Relaxed structures: Im-3m Mo(110) on Pca21 HfO2(110)

11 cells of Mo(110) on 2 of HfO2(110), with [1-13] along [001]; the film is strained by −1.9% and −3.5% in the plane and +1.9% along its normal. The learned potential PET-MAD placed the film on the substrate, for up to three pairs of terminations. DFT then relaxed up to 6 Å on each side of the interface, with the rest of the substrate held and the rest of the film rigid, and the same atoms of each slab alone.

The interface (Hf40Mo66O80), relaxed in r2SCAN+rVV10:
186
Lattice="5.0371 0 0 0 14.4806 0 0 0 43.2" pbc="T T F"
O 3.401 0.472 6.618
O 1.214 3.314 6.586
O 3.401 7.713 6.618
O 1.214 10.554 6.586
O 3.82 3.242 6.761
O 3.82 10.482 6.761
Hf 0.032 4.904 7.029
Hf 0.032 12.144 7.029
Hf 4.978 1.577 7.063
O 0.848 6.813 7.109
Hf 4.978 8.818 7.063
O 0.848 14.053 7.109
O 3.265 5.319 7.92
O 3.265 12.559 7.92
Hf 2.527 3.36 8.339
Hf 2.527 10.6 8.339
Hf 2.541 7.155 8.361
Hf 2.541 14.396 8.361
O 1.272 1.675 8.688
O 1.272 8.915 8.688
O 3.815 1.631 8.797
O 0.751 4.509 8.789
O 3.815 8.872 8.797
O 0.751 11.749 8.789
O 3.223 3.944 10.21
O 1.259 6.786 10.162
O 3.223 11.184 10.21
O 1.259 14.026 10.162
O 3.778 6.698 10.303
O 3.778 13.939 10.303
Hf 0.021 1.244 10.475
Hf 0.021 8.484 10.475
Hf 5.015 5.037 10.622
Hf 5.015 12.277 10.622
O 0.703 3.073 11.071
O 0.703 10.313 11.071
O 3.213 1.577 11.515
O 3.213 8.817 11.515
Hf 2.522 6.875 12.022
Hf 2.522 14.115 12.022
Hf 2.522 3.377 12.149
Hf 2.522 10.617 12.149
O 1.261 5.201 12.295
O 1.261 12.441 12.295
O 0.694 0.687 12.37
O 3.779 5.086 12.405
O 0.694 7.927 12.37
O 3.779 12.326 12.405
O 3.213 0.195 13.846
O 1.261 3.036 13.811
O 3.213 7.435 13.846
O 1.261 10.276 13.811
O 3.779 2.921 13.921
O 3.779 10.162 13.921
Hf 0.003 4.745 14.066
Hf 0.003 11.985 14.066
Hf 0.003 1.247 14.194
Hf 0.003 8.488 14.194
O 0.694 6.545 14.7
O 0.694 13.785 14.7
O 3.213 5.05 15.133
O 3.213 12.291 15.133
Hf 2.522 3.107 15.639
Hf 2.522 10.348 15.639
Hf 2.522 6.85 15.767
Hf 2.522 14.091 15.767
O 1.261 1.434 15.912
O 1.261 8.674 15.912
O 3.779 1.319 16.023
O 0.694 4.16 15.987
O 3.779 8.559 16.023
O 0.694 11.401 15.987
O 1.261 6.509 17.428
O 1.261 13.749 17.428
O 3.213 3.668 17.463
O 3.779 6.394 17.538
O 3.213 10.908 17.463
O 3.779 13.635 17.538
Hf 0.003 0.978 17.684
Hf 0.003 8.218 17.684
Hf 0.003 4.721 17.811
Hf 0.003 11.961 17.811
O 0.692 2.78 18.316
O 0.686 10.011 18.309
O 3.206 1.283 18.729
O 3.21 8.519 18.757
Hf 2.517 6.566 19.241
Hf 2.515 13.822 19.25
Hf 2.535 3.077 19.375
Hf 2.497 10.33 19.39
O 1.263 4.901 19.539
O 1.244 12.163 19.522
O 0.709 0.405 19.632
O 0.697 7.627 19.618
O 3.765 12.029 19.631
O 3.784 4.788 19.678
O 1.31 2.732 21.047
O 1.195 10.027 21.014
O 3.83 2.618 21.133
O 3.198 7.109 21.071
O 3.708 9.832 21.145
O 3.269 14.411 21.066
Hf 4.968 11.681 21.321
Hf 0.018 4.407 21.359
Hf 4.958 8.208 21.386
Hf 0.039 0.956 21.496
O 0.644 6.217 21.972
O 0.651 13.459 21.983
O 3.062 11.977 22.254
O 3.306 4.747 22.557
Hf 2.564 2.769 22.835
Hf 2.421 6.573 22.915
Hf 2.419 10.115 22.888
Hf 2.494 13.828 22.896
O 1.214 8.414 22.954
O 1.367 1.094 23.105
O 0.448 10.982 23.243
O 0.792 3.744 23.252
O 3.863 1.043 23.373
O 3.713 8.255 23.373
Mo 0.335 8.653 24.883
Mo 4.96 11.433 25.204
Mo 1.067 3.649 25.291
Mo 1.584 0.963 25.424
Mo 3.912 2.222 25.43
Mo 3.395 4.883 25.44
Mo 4.371 14.046 25.396
Mo 0.686 6.275 25.537
Mo 3.074 7.561 25.509
Mo 2.203 12.73 25.544
Mo 2.686 10.161 25.694
Mo 3.016 0.298 27.648
Mo 0.257 1.613 27.626
Mo 2.516 2.919 27.648
Mo 4.8 4.227 27.642
Mo 2.072 5.531 27.66
Mo 4.38 6.9 27.686
Mo 1.63 8.191 27.699
Mo 3.986 9.514 27.718
Mo 1.167 10.8 27.676
Mo 3.483 12.155 27.717
Mo 0.711 13.443 27.653
Mo 1.628 0.949 29.934
Mo 3.91 2.269 29.937
Mo 1.157 3.575 29.939
Mo 3.452 4.895 29.935
Mo 4.384 14.129 29.941
Mo 0.704 6.203 29.951
Mo 2.997 7.522 29.957
Mo 0.258 8.845 29.964
Mo 2.549 10.167 29.972
Mo 4.849 11.488 29.965
Mo 2.092 12.808 29.952
Mo 3.001 0.293 32.216
Mo 0.253 1.609 32.216
Mo 2.543 2.926 32.216
Mo 4.832 4.242 32.216
Mo 2.085 5.558 32.216
Mo 4.374 6.875 32.216
Mo 1.627 8.191 32.216
Mo 3.916 9.508 32.216
Mo 1.169 10.824 32.216
Mo 3.458 12.141 32.216
Mo 0.711 13.457 32.216
Mo 1.628 0.95 34.48
Mo 3.918 2.266 34.48
Mo 1.171 3.583 34.48
Mo 3.46 4.899 34.48
Mo 0.713 6.215 34.48
Mo 3.002 7.532 34.48
Mo 0.255 8.848 34.48
Mo 2.544 10.165 34.48
Mo 4.834 11.481 34.48
Mo 2.086 12.798 34.48
Mo 4.376 14.114 34.48
Mo 3.001 0.294 36.679
Mo 0.254 1.61 36.679
Mo 2.543 2.926 36.679
Mo 4.833 4.243 36.679
Mo 2.085 5.559 36.679
Mo 4.375 6.876 36.679
Mo 1.627 8.192 36.679
Mo 3.917 9.509 36.679
Mo 1.17 10.825 36.679
Mo 3.459 12.141 36.679
Mo 0.712 13.458 36.679

The strained slab of Im-3m Mo(110) alone (Mo66), relaxed in r2SCAN+rVV10:
66
Lattice="5.0371 0 0 0 14.4806 0 0 0 25.6" pbc="T T F"
Mo 1.706 0.641 7.193
Mo 3.996 1.958 7.193
Mo 1.248 3.274 7.193
Mo 3.538 4.591 7.193
Mo 0.791 5.907 7.193
Mo 3.08 7.223 7.193
Mo 0.333 8.54 7.193
Mo 2.622 9.856 7.193
Mo 4.912 11.173 7.193
Mo 2.164 12.489 7.193
Mo 4.454 13.806 7.193
Mo 0.333 1.299 9.38
Mo 2.622 2.616 9.38
Mo 4.912 3.932 9.38
Mo 2.164 5.248 9.38
Mo 4.454 6.565 9.38
Mo 1.706 7.881 9.38
Mo 3.996 9.198 9.38
Mo 1.248 10.514 9.38
Mo 3.538 11.831 9.38
Mo 0.791 13.147 9.38
Mo 3.08 14.463 9.38
Mo 1.706 0.641 11.662
Mo 3.996 1.958 11.662
Mo 1.249 3.274 11.662
Mo 3.538 4.59 11.662
Mo 0.791 5.907 11.662
Mo 3.08 7.223 11.662
Mo 0.333 8.54 11.662
Mo 2.622 9.856 11.662
Mo 4.912 11.173 11.662
Mo 2.164 12.489 11.662
Mo 4.454 13.805 11.662
Mo 0.332 1.299 13.927
Mo 2.622 2.615 13.927
Mo 4.912 3.932 13.927
Mo 2.164 5.248 13.927
Mo 4.454 6.565 13.927
Mo 1.706 7.881 13.927
Mo 3.996 9.197 13.927
Mo 1.248 10.514 13.927
Mo 3.538 11.83 13.927
Mo 0.79 13.147 13.927
Mo 3.08 14.463 13.927
Mo 1.708 0.639 16.191
Mo 3.997 1.956 16.191
Mo 1.25 3.272 16.191
Mo 3.539 4.589 16.191
Mo 0.792 5.905 16.191
Mo 3.082 7.222 16.191
Mo 0.334 8.538 16.191
Mo 2.624 9.854 16.191
Mo 4.913 11.171 16.191
Mo 2.166 12.487 16.191
Mo 4.455 13.804 16.191
Mo 0.333 1.3 18.39
Mo 2.623 2.616 18.39
Mo 4.912 3.933 18.39
Mo 2.165 5.249 18.39
Mo 4.454 6.566 18.39
Mo 1.707 7.882 18.39
Mo 3.996 9.198 18.39
Mo 1.249 10.515 18.39
Mo 3.538 11.831 18.39
Mo 0.791 13.148 18.39
Mo 3.081 14.464 18.39

The interface (Hf40Mo66O80), relaxed in r2SCAN+rVV10:
186
Lattice="5.0371 0 0 0 14.4806 0 0 0 44.8" pbc="T T F"
O 2.795 5.448 7.04
O 2.795 12.689 7.04
Hf 2.341 3.586 7.806
Hf 2.341 10.826 7.806
O 1.345 1.646 7.927
O 3.802 1.599 7.924
O 3.802 8.839 7.924
O 1.345 8.886 7.927
Hf 2.594 7.216 7.974
Hf 2.594 14.456 7.974
O 0.573 4.338 8.085
O 0.573 11.579 8.085
O 1.236 6.777 9.427
O 1.236 14.017 9.427
Hf 0.006 1.331 9.55
O 3.14 4.017 9.511
Hf 0.006 8.572 9.55
O 3.14 11.258 9.511
O 3.785 6.713 9.581
O 3.785 13.953 9.581
Hf 0.004 5.002 9.867
Hf 0.004 12.242 9.867
O 0.665 3.06 10.388
O 0.665 10.3 10.388
O 3.188 1.602 10.743
O 3.188 8.843 10.743
Hf 2.492 6.926 11.325
Hf 2.492 14.167 11.325
Hf 2.506 3.368 11.456
Hf 2.506 10.608 11.456
O 0.689 0.696 11.633
O 1.266 5.207 11.579
O 0.689 7.936 11.633
O 1.266 12.447 11.579
O 3.778 5.075 11.681
O 3.778 12.315 11.681
O 3.213 0.195 13.13
O 1.261 3.036 13.094
O 3.213 7.435 13.13
O 1.261 10.276 13.094
O 3.779 2.921 13.204
O 3.779 10.162 13.204
Hf 0.003 4.745 13.35
Hf 0.003 11.985 13.35
Hf 0.003 1.247 13.478
Hf 0.003 8.488 13.478
O 0.694 6.545 13.984
O 0.694 13.785 13.984
O 3.213 5.05 14.416
O 3.213 12.291 14.416
Hf 2.522 3.107 14.922
Hf 2.522 10.348 14.922
Hf 2.522 6.85 15.05
Hf 2.522 14.091 15.05
O 1.261 1.434 15.196
O 1.261 8.674 15.196
O 3.779 1.319 15.306
O 0.694 4.16 15.271
O 3.779 8.559 15.306
O 0.694 11.401 15.271
O 3.213 3.668 16.747
O 1.261 6.509 16.711
O 3.213 10.908 16.747
O 1.261 13.749 16.711
O 3.779 6.394 16.822
O 3.779 13.635 16.822
Hf 0.003 0.978 16.967
Hf 0.003 8.218 16.967
Hf 0.003 4.721 17.095
Hf 0.003 11.961 17.095
O 0.694 2.778 17.601
O 0.694 10.018 17.601
O 3.213 1.283 18.034
O 3.213 8.523 18.034
Hf 2.522 6.581 18.54
Hf 2.522 13.821 18.54
Hf 2.522 3.083 18.667
Hf 2.522 10.323 18.667
O 1.261 4.907 18.813
O 1.261 12.147 18.813
O 0.694 0.393 18.888
O 3.779 4.792 18.923
O 0.694 7.634 18.888
O 3.779 12.032 18.923
O 1.28 2.728 20.331
O 1.244 9.977 20.304
O 3.214 7.077 20.393
O 3.763 9.851 20.434
O 3.212 14.405 20.367
O 3.78 2.68 20.463
Hf 0.035 4.43 20.571
Hf 5.029 11.698 20.57
Hf 0.003 0.965 20.716
Hf 5.006 8.175 20.686
O 0.736 6.228 21.162
O 0.663 13.506 21.239
O 3.157 11.983 21.59
O 3.435 4.783 21.973
Hf 2.472 10.089 22.155
Hf 2.559 2.807 22.251
Hf 2.529 13.806 22.3
Hf 2.438 6.575 22.378
O 1.206 8.396 22.39
O 1.292 1.135 22.472
O 3.796 1.095 22.541
O 0.79 3.845 22.485
O 0.658 11.099 22.453
O 3.694 8.291 22.57
O 3.904 13.418 23.731
O 0.991 6.239 23.816
Hf 4.733 4.561 24.033
O 3.087 10.686 24.017
Hf 0.059 0.529 24.12
O 3.164 3.228 24.129
Hf 4.974 7.908 24.113
O 1.348 13.386 24.115
O 3.531 6.257 24.246
Hf 4.887 11.695 24.217
O 0.663 9.763 24.71
O 0.459 2.682 25.07
Mo 2.337 10.466 25.997
Mo 3.649 2.689 26.296
Mo 1.716 13.311 26.375
Mo 1.29 1.423 26.643
Mo 3.209 5.427 26.558
Mo 3.96 0.103 26.731
Mo 1.013 4.076 26.67
Mo 2.774 8.087 26.706
Mo 0.015 9.367 26.675
Mo 0.522 6.701 26.77
Mo 4.561 12.016 26.914
Mo 2.316 3.405 28.814
Mo 4.576 4.697 28.817
Mo 2.751 0.791 28.866
Mo 0.001 2.1 28.854
Mo 1.85 6.038 28.878
Mo 4.131 7.349 28.876
Mo 1.387 8.724 28.887
Mo 3.64 10.005 28.916
Mo 0.942 11.326 28.897
Mo 3.154 12.627 28.918
Mo 0.468 13.963 28.911
Mo 3.672 2.762 31.142
Mo 0.923 4.078 31.14
Mo 3.211 5.386 31.147
Mo 0.458 6.704 31.142
Mo 4.129 0.141 31.153
Mo 1.381 1.459 31.156
Mo 2.743 8.021 31.16
Mo 5.032 9.342 31.158
Mo 2.285 10.661 31.163
Mo 4.579 11.988 31.173
Mo 1.84 13.302 31.154
Mo 2.749 0.791 33.419
Mo 0.001 2.108 33.419
Mo 2.291 3.424 33.419
Mo 4.581 4.74 33.419
Mo 1.833 6.057 33.419
Mo 4.123 7.373 33.419
Mo 1.375 8.69 33.419
Mo 3.665 10.006 33.419
Mo 0.917 11.322 33.419
Mo 3.207 12.639 33.419
Mo 0.459 13.955 33.419
Mo 4.124 0.132 35.683
Mo 1.377 1.448 35.683
Mo 3.666 2.765 35.683
Mo 0.919 4.081 35.683
Mo 3.208 5.397 35.683
Mo 0.461 6.714 35.683
Mo 2.75 8.03 35.683
Mo 0.003 9.347 35.683
Mo 2.293 10.663 35.683
Mo 4.582 11.979 35.683
Mo 1.835 13.296 35.683
Mo 2.75 0.792 37.882
Mo 0.002 2.108 37.882
Mo 2.292 3.425 37.882
Mo 4.581 4.741 37.882
Mo 1.834 6.058 37.882
Mo 4.123 7.374 37.882
Mo 1.376 8.691 37.882
Mo 3.665 10.007 37.882
Mo 0.918 11.323 37.882
Mo 3.208 12.64 37.882
Mo 0.46 13.956 37.882
